Relaxed structures from a DFT study of Zr on B's site at the coherent twin boundary on (111) in BN (F-43m)

They can include metastable forms and reference structures, such as a clean host or a free molecule. Learned potentials proposed many of the starting structures, and made any amorphous part.

A guest at one site (B191N192Zr, charge +1), relaxed in r2SCAN:
384
Lattice="7.6573 -4.4209 0 0 8.8419 0 0 0 33.382" pbc="T T T"
N 3.819 -2.205 1.512
N 6.379 -2.211 1.519
N 0 0 1.525
N 2.553 0.002 1.519
N 5.105 0 1.524
N 1.278 2.21 1.519
N 3.839 2.216 1.512
N 6.383 2.209 1.519
N 0 4.409 1.511
N 2.553 4.421 1.524
N 5.105 4.423 1.519
N 1.275 6.63 1.519
B 5.088 -2.938 2.014
B 1.277 -0.737 2.028
B 3.825 -0.733 2.031
B 6.38 -0.742 2.031
B 0 1.474 2.028
B 2.57 1.483 2.014
B 5.11 1.475 2.031
B 1.278 3.679 2.031
B 3.833 3.688 2.031
B 6.381 3.684 2.028
B 0 5.875 2.014
B 2.548 5.896 2.031
N 5.069 -2.926 3.565
N 1.279 -0.738 3.617
N 3.823 -0.728 3.611
N 6.377 -0.746 3.611
N 0 1.477 3.617
N 2.589 1.495 3.565
N 5.116 1.474 3.611
N 1.281 3.674 3.611
N 3.835 3.693 3.611
N 6.379 3.682 3.617
N 0 5.852 3.565
N 2.542 5.895 3.611
B 6.318 -3.647 4.072
B 2.552 -1.473 4.129
B 5.087 -1.461 4.121
B 3.849 0.746 4.121
B 6.379 0.715 4.121
B 1.34 0.773 4.072
B 0 2.946 4.129
B 5.106 2.948 4.129
B 2.571 2.96 4.121
B 1.279 5.135 4.121
B 3.809 5.167 4.121
B 0 7.295 4.072
N 6.105 -3.525 5.592
N 1.553 0.896 5.592
N 0 7.049 5.592
N 2.54 -1.466 5.709
N 5.064 -1.434 5.712
N 6.368 0.681 5.712
N 3.884 0.752 5.712
N 0 2.932 5.709
N 2.594 2.987 5.712
N 5.118 2.955 5.709
N 1.29 5.102 5.712
N 3.774 5.173 5.712
B 3.809 -2.199 6.244
B 6.314 -2.148 6.224
B 2.64 0.027 6.224
B 5.105 0 6.24
B 6.361 2.121 6.224
B 3.848 2.222 6.244
B 1.344 2.273 6.224
B 0 4.398 6.244
B 2.553 4.421 6.24
B 5.018 4.448 6.224
B 1.297 6.542 6.224
Zr 0 0 6.256
N 3.823 -2.207 7.812
N 6.376 -2.217 7.814
N 2.55 0.008 7.814
N 5.105 0 7.814
N 1.282 2.204 7.814
N 3.835 2.214 7.812
N 6.389 2.209 7.814
N 0 4.414 7.812
N 2.553 4.421 7.814
N 5.108 4.429 7.814
N 1.268 6.63 7.814
N 0 0 8.162
B 5.098 -2.943 8.355
B 1.304 -0.753 8.444
B 3.834 -0.737 8.351
B 6.379 -0.733 8.351
B 0 1.506 8.444
B 2.56 1.478 8.355
B 5.103 1.47 8.351
B 1.279 3.688 8.351
B 3.824 3.684 8.351
B 6.354 3.668 8.444
B 0 5.886 8.355
B 2.555 5.89 8.351
N 5.106 -2.948 9.926
N 3.832 -0.737 9.922
N 6.38 -0.734 9.922
N 2.552 1.473 9.926
N 5.103 1.471 9.922
N 1.278 3.687 9.922
N 3.826 3.684 9.922
N 0 5.896 9.926
N 2.555 5.892 9.922
N 1.304 -0.753 9.981
N 0 1.505 9.981
N 6.354 3.668 9.981
B 3.83 -2.211 10.456
B 6.375 -2.198 10.476
B 0 0 10.496
B 2.567 -0.001 10.476
B 5.105 0 10.454
B 1.283 2.223 10.476
B 3.828 2.21 10.456
B 6.374 2.199 10.476
B 0 4.422 10.456
B 2.553 4.421 10.454
B 5.091 4.42 10.476
B 1.284 6.62 10.476
N 3.828 -2.21 12.009
N 6.375 -2.206 12.02
N 0 0 12.027
N 2.559 0.003 12.02
N 5.105 0 12.009
N 1.282 2.215 12.02
N 3.83 2.211 12.009
N 6.381 2.203 12.02
N 0 4.419 12.009
N 2.553 4.421 12.009
N 5.098 4.424 12.02
N 1.277 6.624 12.02
B 6.377 -3.682 12.547
B 2.554 -1.475 12.542
B 5.102 -1.472 12.542
B 1.281 0.739 12.547
B 3.832 0.738 12.542
B 6.381 0.733 12.542
B 0 2.949 12.542
B 2.556 2.949 12.542
B 5.103 2.946 12.542
B 1.277 5.154 12.542
B 3.826 5.159 12.542
B 0 7.363 12.547
N 6.38 -3.683 14.094
N 2.553 -1.474 14.092
N 5.103 -1.473 14.092
N 1.278 0.738 14.094
N 3.831 0.738 14.092
N 6.382 0.734 14.092
N 0 2.947 14.092
N 2.555 2.948 14.092
N 5.105 2.947 14.092
N 1.276 5.155 14.092
N 3.827 5.159 14.092
N 0 7.366 14.094
B 5.103 -2.946 14.618
B 1.277 -0.737 14.618
B 3.829 -0.736 14.618
B 6.381 -0.737 14.618
B 0 1.474 14.618
B 2.555 1.475 14.618
B 5.106 1.473 14.618
B 1.277 3.684 14.618
B 3.829 3.685 14.618
B 6.381 3.684 14.618
B 0 5.892 14.618
B 2.552 5.894 14.618
N 5.105 -2.947 16.169
N 1.277 -0.737 16.169
N 3.829 -0.737 16.169
N 6.381 -0.737 16.169
N 0 1.474 16.169
N 2.553 1.474 16.169
N 5.106 1.474 16.169
N 1.277 3.684 16.169
N 3.829 3.684 16.169
N 6.381 3.684 16.169
N 0 5.894 16.169
N 2.552 5.895 16.169
B 3.829 -2.21 16.693
B 6.381 -2.211 16.693
B 0 0 16.693
B 2.553 0 16.693
B 5.105 0 16.693
B 1.277 2.21 16.693
B 3.829 2.211 16.693
B 6.381 2.21 16.693
B 0 4.42 16.693
B 2.553 4.421 16.693
B 5.105 4.421 16.693
B 1.276 6.631 16.693
N 3.829 -2.21 18.246
N 6.381 -2.211 18.246
N 0 0 18.246
N 2.553 0 18.246
N 5.105 0 18.246
N 1.277 2.21 18.246
N 3.829 2.21 18.246
N 6.381 2.21 18.246
N 0 4.421 18.246
N 2.553 4.421 18.246
N 5.105 4.421 18.246
N 1.276 6.631 18.246
B 6.381 -3.684 18.768
B 2.553 -1.474 18.768
B 5.105 -1.474 18.768
B 1.277 0.737 18.768
B 3.829 0.737 18.768
B 6.381 0.737 18.768
B 0 2.947 18.768
B 2.553 2.947 18.768
B 5.105 2.947 18.768
B 1.277 5.158 18.768
B 3.829 5.158 18.768
B 0 7.368 18.768
N 6.381 -3.684 20.324
N 2.553 -1.474 20.324
N 5.105 -1.474 20.324
N 1.277 0.737 20.324
N 3.829 0.737 20.324
N 6.381 0.737 20.324
N 0 2.947 20.324
N 2.553 2.947 20.324
N 5.105 2.947 20.324
N 1.277 5.158 20.324
N 3.829 5.158 20.324
N 0 7.368 20.324
B 5.105 -2.947 20.844
B 1.277 -0.737 20.844
B 3.829 -0.737 20.844
B 6.381 -0.737 20.844
B 0 1.473 20.844
B 2.553 1.473 20.844
B 5.105 1.474 20.844
B 1.277 3.684 20.844
B 3.829 3.684 20.844
B 6.381 3.684 20.844
B 0 5.894 20.844
B 2.553 5.894 20.844
N 5.105 -2.947 22.402
N 1.277 -0.737 22.402
N 3.829 -0.737 22.402
N 6.381 -0.737 22.402
N 0 1.473 22.402
N 2.553 1.473 22.402
N 5.105 1.473 22.402
N 1.277 3.684 22.402
N 3.829 3.684 22.402
N 6.381 3.684 22.402
N 0 5.894 22.402
N 2.553 5.894 22.402
B 3.829 -2.211 22.92
B 6.381 -2.211 22.92
B 0 0 22.92
B 2.553 0 22.92
B 5.105 0 22.92
B 1.277 2.21 22.92
B 3.829 2.21 22.92
B 6.381 2.21 22.92
B 0 4.421 22.92
B 2.553 4.421 22.92
B 5.105 4.421 22.92
B 1.277 6.631 22.92
N 3.829 -2.211 24.48
N 6.381 -2.211 24.48
N 0 0 24.48
N 2.553 0 24.48
N 5.105 0 24.48
N 1.277 2.21 24.48
N 3.829 2.21 24.48
N 6.381 2.21 24.48
N 0 4.421 24.48
N 2.553 4.421 24.48
N 5.105 4.421 24.48
N 1.277 6.631 24.48
B 6.381 -3.684 25.001
B 2.553 -1.474 25.001
B 5.105 -1.474 25.001
B 1.277 0.737 25.001
B 3.829 0.737 25.001
B 6.381 0.737 25.001
B 0 2.947 25.001
B 2.553 2.947 25.001
B 5.105 2.947 25.001
B 1.277 5.158 25.001
B 3.829 5.158 25.001
B 0 7.368 25.001
N 6.381 -3.684 26.576
N 2.553 -1.474 26.576
N 5.105 -1.474 26.576
N 1.277 0.737 26.576
N 3.829 0.737 26.576
N 6.381 0.737 26.576
N 0 2.947 26.576
N 2.553 2.947 26.576
N 5.105 2.947 26.576
N 1.277 5.158 26.576
N 3.829 5.158 26.576
N 0 7.368 26.576
B 3.829 -2.211 27.094
B 6.381 -2.211 27.094
B 0 0 27.093
B 2.553 0 27.094
B 5.105 0 27.094
B 1.277 2.21 27.094
B 3.829 2.21 27.094
B 6.381 2.21 27.094
B 0 4.421 27.094
B 2.553 4.421 27.094
B 5.105 4.421 27.094
B 1.277 6.631 27.094
N 3.829 -2.211 28.657
N 6.381 -2.211 28.657
N 0 0 28.657
N 2.553 0 28.657
N 5.105 0 28.657
N 1.277 2.21 28.657
N 3.829 2.21 28.657
N 6.381 2.21 28.657
N 0 4.421 28.657
N 2.553 4.421 28.657
N 5.105 4.421 28.657
N 1.276 6.631 28.657
B 5.105 -2.947 29.171
B 1.276 -0.737 29.17
B 3.829 -0.737 29.171
B 6.381 -0.737 29.171
B 0 1.473 29.17
B 2.553 1.474 29.171
B 5.105 1.473 29.171
B 1.277 3.684 29.171
B 3.829 3.684 29.171
B 6.382 3.684 29.17
B 0 5.894 29.171
B 2.553 5.894 29.171
N 5.105 -2.947 30.738
N 1.276 -0.737 30.737
N 3.829 -0.737 30.738
N 6.381 -0.737 30.738
N 0 1.473 30.737
N 2.553 1.474 30.738
N 5.105 1.473 30.738
N 1.277 3.684 30.738
N 3.829 3.684 30.738
N 6.382 3.684 30.737
N 0 5.894 30.738
N 2.553 5.894 30.738
B 6.382 -3.684 31.249
B 2.552 -1.473 31.248
B 5.105 -1.473 31.25
B 1.276 0.737 31.249
B 3.829 0.737 31.25
B 6.381 0.736 31.25
B 0 2.946 31.248
B 2.553 2.947 31.25
B 5.106 2.948 31.248
B 1.277 5.157 31.25
B 3.829 5.158 31.25
B 0 7.368 31.249
N 6.382 -3.684 32.819
N 2.551 -1.473 32.816
N 5.104 -1.473 32.82
N 1.276 0.736 32.819
N 3.83 0.737 32.82
N 6.381 0.736 32.82
N 0 2.945 32.816
N 2.553 2.948 32.82
N 5.107 2.948 32.816
N 1.277 5.157 32.82
N 3.828 5.158 32.82
N 0 7.368 32.819
B 3.824 -2.208 33.326
B 6.381 -2.211 33.328
B 0 0 33.329
B 2.553 0 33.328
B 5.105 0 33.331
B 1.276 2.21 33.328
B 3.834 2.213 33.326
B 6.381 2.21 33.328
B 0 4.415 33.326
B 2.553 4.421 33.331
B 5.105 4.421 33.328
B 1.276 6.631 33.328

A guest at one site (B191N192Zr, charge +1), relaxed in r2SCAN:
384
Lattice="7.6573 -4.4209 0 0 8.8419 0 0 0 33.382" pbc="T T T"
N 3.828 -2.211 1.528
N 6.381 -2.211 1.528
N -0.001 0 1.528
N 2.552 0 1.528
N 5.104 0 1.528
N 1.276 2.21 1.528
N 3.828 2.21 1.528
N 6.38 2.21 1.528
N 0 4.421 1.528
N 2.552 4.421 1.528
N 5.104 4.421 1.528
N 1.276 6.632 1.528
B 5.105 -2.947 2.041
B 1.276 -0.737 2.042
B 3.828 -0.737 2.042
B 6.381 -0.737 2.041
B 0 1.473 2.042
B 2.552 1.473 2.042
B 5.104 1.473 2.041
B 1.276 3.684 2.042
B 3.828 3.684 2.041
B 6.38 3.684 2.042
B 0 5.895 2.041
B 2.552 5.895 2.041
N 5.105 -2.948 3.608
N 1.276 -0.737 3.609
N 3.828 -0.737 3.609
N 6.381 -0.737 3.608
N 0 1.473 3.609
N 2.552 1.473 3.609
N 5.104 1.473 3.608
N 1.276 3.684 3.609
N 3.828 3.684 3.608
N 6.38 3.684 3.609
N 0 5.895 3.608
N 2.552 5.895 3.608
B 6.381 -3.684 4.12
B 2.552 -1.474 4.12
B 5.105 -1.474 4.12
B 1.276 0.737 4.121
B 3.828 0.737 4.12
B 6.381 0.737 4.118
B 0 2.947 4.12
B 2.552 2.947 4.12
B 5.104 2.947 4.12
B 1.276 5.159 4.12
B 3.828 5.158 4.118
B -0.001 7.368 4.12
N 6.38 -3.684 5.691
N 2.552 -1.474 5.691
N 5.106 -1.475 5.689
N 1.276 0.737 5.692
N 3.828 0.736 5.691
N 6.381 0.737 5.684
N 0 2.947 5.691
N 2.552 2.947 5.691
N 5.103 2.946 5.689
N 7.656 2.947 5.691
N 1.276 5.159 5.689
N 3.828 5.158 5.684
B 6.381 -2.211 6.201
B 2.552 0 6.201
B 5.108 0 6.197
B 7.655 0.003 6.197
B 1.276 2.211 6.201
B 3.827 2.21 6.201
B 6.379 2.208 6.197
B 2.554 4.424 6.197
B 5.101 4.421 6.197
B 7.656 4.421 6.201
B 1.276 6.632 6.201
B 3.83 6.629 6.197
N 6.382 -2.212 7.775
N 2.555 -0.002 7.775
N 5.111 -0.001 7.765
N 7.655 0.006 7.765
N 1.276 2.213 7.775
N 3.826 2.209 7.775
N 6.376 2.205 7.765
N 2.554 4.427 7.765
N 5.098 4.42 7.765
N 7.654 4.419 7.775
N 1.276 6.633 7.775
N 3.833 6.626 7.765
B 7.656 -2.947 8.286
B 3.846 -0.747 8.271
B 6.386 -0.736 8.287
B 2.553 1.474 8.286
B 5.102 1.469 8.287
B 7.654 1.478 8.287
B 1.276 3.705 8.271
B 3.823 3.684 8.287
B 6.363 3.674 8.271
B 2.555 5.899 8.287
B 5.107 5.89 8.287
B 1.276 8.104 8.286
N 3.866 -0.759 9.835
N 1.276 3.727 9.835
N 6.343 3.662 9.835
N 7.654 -2.946 9.886
N 6.392 -0.736 9.879
N 2.554 1.475 9.886
N 5.099 1.463 9.879
N 7.651 1.483 9.879
N 3.817 3.685 9.879
N 2.558 5.904 9.879
N 5.11 5.884 9.879
N 1.276 8.102 9.886
B 2.615 -0.037 10.344
B 1.276 2.283 10.344
B 7.594 4.384 10.344
B 6.382 -2.211 10.399
B 5.125 -0.009 10.393
B 7.655 0.022 10.393
B 3.827 2.21 10.399
B 6.362 2.197 10.393
B 2.554 4.443 10.393
B 5.084 4.411 10.393
B 1.276 6.632 10.399
B 3.847 6.618 10.393
N 2.826 -0.158 11.863
N 1.276 2.526 11.863
N 7.383 4.263 11.863
N 6.393 -2.218 11.977
N 5.159 -0.016 11.982
N 7.643 0.055 11.982
N 3.816 2.203 11.977
N 6.34 2.171 11.982
N 5.05 4.405 11.982
N 2.566 4.476 11.982
N 1.276 6.646 11.977
N 3.869 6.592 11.982
B 5.124 -1.485 12.513
B 7.636 -1.385 12.493
Zr 1.276 0.736 12.539
B 3.915 0.71 12.493
B 6.381 0.737 12.51
B 5.085 2.936 12.513
B 7.59 2.885 12.493
B 2.572 3.036 12.493
B 6.294 5.131 12.493
B 1.276 5.18 12.513
B 3.828 5.158 12.51
B 2.619 7.306 12.493
N 2.557 -1.468 14.083
N 5.109 -1.477 14.082
N 3.825 0.73 14.083
N 6.381 0.737 14.086
N 0.007 2.948 14.083
N 2.545 2.948 14.083
N 5.099 2.944 14.082
N 7.652 2.953 14.083
N 1.276 5.163 14.082
N 3.828 5.158 14.086
N 6.383 5.151 14.083
N 1.276 0.737 14.447
B 3.834 -0.741 14.619
B 6.377 -0.734 14.619
B 5.109 1.475 14.619
B 7.656 1.469 14.619
B 1.276 3.691 14.619
B 3.832 3.687 14.619
B 6.374 3.68 14.619
B 2.553 5.889 14.619
B 5.1 5.896 14.619
B 7.628 -2.931 14.713
B 2.581 1.49 14.713
B 1.276 8.072 14.713
N 5.101 -2.945 16.177
N 7.626 -2.93 16.236
N 3.828 -0.737 16.177
N 6.377 -0.736 16.177
N 2.583 1.491 16.236
N 5.107 1.476 16.177
N 1.276 3.684 16.177
N 3.831 3.685 16.177
N 6.38 3.684 16.177
N 0 5.891 16.177
N 2.552 5.891 16.177
N 1.276 8.069 16.236
B 6.364 -2.201 16.734
B 2.562 -0.006 16.735
B 5.105 0.003 16.707
B 7.654 -0.001 16.707
B 1.276 2.222 16.735
B 3.845 2.22 16.734
B 6.383 2.208 16.707
B 2.555 4.42 16.707
B 5.104 4.423 16.707
B 7.647 4.415 16.735
B 1.276 6.612 16.734
B 3.826 6.629 16.707
N 6.37 -2.205 18.276
N 2.555 -0.002 18.274
N 5.103 0.002 18.261
N 7.656 -0.002 18.261
N 1.276 2.214 18.274
N 3.838 2.216 18.276
N 6.382 2.21 18.261
N 2.553 4.419 18.261
N 5.105 4.422 18.261
N 7.653 4.419 18.274
N 1.276 6.62 18.276
N 3.826 6.631 18.261
B 5.1 -1.471 18.795
B 7.653 -1.471 18.797
B 1.276 0.737 18.798
B 3.833 0.739 18.797
B 6.381 0.737 18.789
B 2.556 2.95 18.797
B 5.109 2.95 18.795
B 7.656 2.942 18.797
B 1.276 5.152 18.795
B 3.828 5.158 18.789
B 6.376 5.16 18.797
B 2.552 7.363 18.797
N 6.379 -3.684 20.345
N 5.101 -1.472 20.345
N 7.655 -1.473 20.345
N 1.276 0.737 20.345
N 3.83 0.737 20.345
N 6.381 0.737 20.341
N 2.553 2.948 20.345
N 5.108 2.949 20.345
N 1.276 5.154 20.345
N 3.828 5.158 20.341
N -0.001 7.367 20.345
N 2.552 7.367 20.345
B 5.103 -2.947 20.869
B 7.656 -2.947 20.87
B 3.828 -0.737 20.871
B 6.379 -0.736 20.869
B 2.553 1.474 20.87
B 5.106 1.474 20.869
B 1.276 3.684 20.871
B 3.829 3.685 20.869
B 6.381 3.684 20.871
B -0.001 5.893 20.869
B 2.552 5.893 20.869
B 1.276 8.104 20.87
N 5.104 -2.947 22.421
N 7.657 -2.947 22.421
N 1.276 -0.737 22.421
N 3.828 -0.737 22.422
N 6.38 -0.737 22.421
N 2.552 1.474 22.421
N 5.105 1.474 22.421
N 1.276 3.683 22.422
N 3.829 3.684 22.421
N 6.381 3.684 22.422
N -0.001 5.894 22.421
N 2.552 5.894 22.421
B 3.828 -2.211 22.945
B 6.38 -2.21 22.944
B 0 0 22.945
B 2.552 0 22.945
B 5.104 0 22.945
B 1.276 2.21 22.945
B 3.829 2.211 22.944
B 6.381 2.21 22.945
B -0.001 4.421 22.945
B 2.552 4.421 22.945
B 5.104 4.421 22.945
B 1.276 6.631 22.944
N 3.828 -2.211 24.498
N 6.38 -2.21 24.497
N 0 0 24.498
N 2.552 0 24.498
N 5.104 0 24.498
N 1.276 2.21 24.498
N 3.828 2.21 24.497
N 6.381 2.21 24.498
N -0.001 4.421 24.498
N 2.552 4.421 24.498
N 5.104 4.421 24.498
N 1.276 6.631 24.497
B 6.381 -3.684 25.024
B 2.552 -1.474 25.024
B 5.104 -1.474 25.024
B 1.276 0.737 25.024
B 3.828 0.737 25.024
B 6.381 0.737 25.024
B -0.001 2.947 25.024
B 2.552 2.947 25.024
B 5.104 2.947 25.024
B 1.276 5.158 25.024
B 3.828 5.158 25.024
B 0 7.368 25.024
N 6.381 -3.684 26.592
N 2.552 -1.474 26.592
N 5.104 -1.474 26.592
N 1.276 0.737 26.592
N 3.828 0.737 26.592
N 6.381 0.737 26.592
N -0.001 2.947 26.592
N 2.552 2.947 26.592
N 5.104 2.947 26.592
N 1.276 5.158 26.592
N 3.828 5.158 26.592
N -0.001 7.368 26.592
B 3.828 -2.211 27.115
B 6.381 -2.211 27.115
B -0.001 0 27.116
B 2.552 0 27.116
B 5.104 0 27.115
B 1.276 2.21 27.116
B 3.828 2.21 27.115
B 6.381 2.21 27.115
B -0.001 4.421 27.115
B 2.552 4.421 27.115
B 5.104 4.421 27.115
B 1.276 6.631 27.115
N 3.828 -2.211 28.672
N 6.381 -2.211 28.672
N -0.001 0 28.672
N 2.552 0 28.672
N 5.104 0 28.672
N 1.276 2.21 28.672
N 3.828 2.21 28.672
N 6.381 2.21 28.672
N -0.001 4.421 28.672
N 2.552 4.421 28.672
N 5.104 4.421 28.672
N 1.276 6.631 28.672
B 5.104 -2.947 29.191
B 1.276 -0.737 29.191
B 3.828 -0.737 29.191
B 6.381 -0.737 29.191
B -0.001 1.474 29.191
B 2.552 1.474 29.191
B 5.104 1.474 29.191
B 1.276 3.684 29.191
B 3.828 3.684 29.191
B 6.381 3.684 29.191
B -0.001 5.894 29.191
B 2.552 5.894 29.191
N 5.104 -2.947 30.751
N 1.276 -0.737 30.751
N 3.828 -0.737 30.751
N 6.381 -0.737 30.751
N -0.001 1.474 30.751
N 2.552 1.474 30.751
N 5.104 1.474 30.751
N 1.276 3.684 30.751
N 3.828 3.684 30.751
N 6.381 3.684 30.751
N -0.001 5.894 30.751
N 2.552 5.894 30.751
B 6.381 -3.684 31.268
B 2.552 -1.474 31.268
B 5.104 -1.474 31.268
B 1.276 0.737 31.268
B 3.828 0.737 31.268
B 6.381 0.737 31.268
B 0 2.947 31.268
B 2.552 2.947 31.268
B 5.104 2.947 31.268
B 1.276 5.158 31.268
B 3.828 5.158 31.268
B -0.001 7.368 31.268
N 6.381 -3.684 32.83
N 2.552 -1.474 32.83
N 5.104 -1.474 32.83
N 1.276 0.737 32.83
N 3.828 0.737 32.83
N 6.381 0.737 32.83
N 0 2.947 32.83
N 2.552 2.947 32.83
N 5.104 2.947 32.83
N 1.276 5.158 32.83
N 3.828 5.158 32.83
N -0.001 7.368 32.83
B 3.828 -2.211 33.345
B 6.381 -2.211 33.345
B -0.001 0 33.345
B 2.552 0 33.345
B 5.104 0 33.345
B 1.276 2.21 33.345
B 3.828 2.21 33.345
B 6.38 2.21 33.345
B 0 4.421 33.345
B 2.552 4.421 33.345
B 5.104 4.421 33.345
B 1.276 6.631 33.345
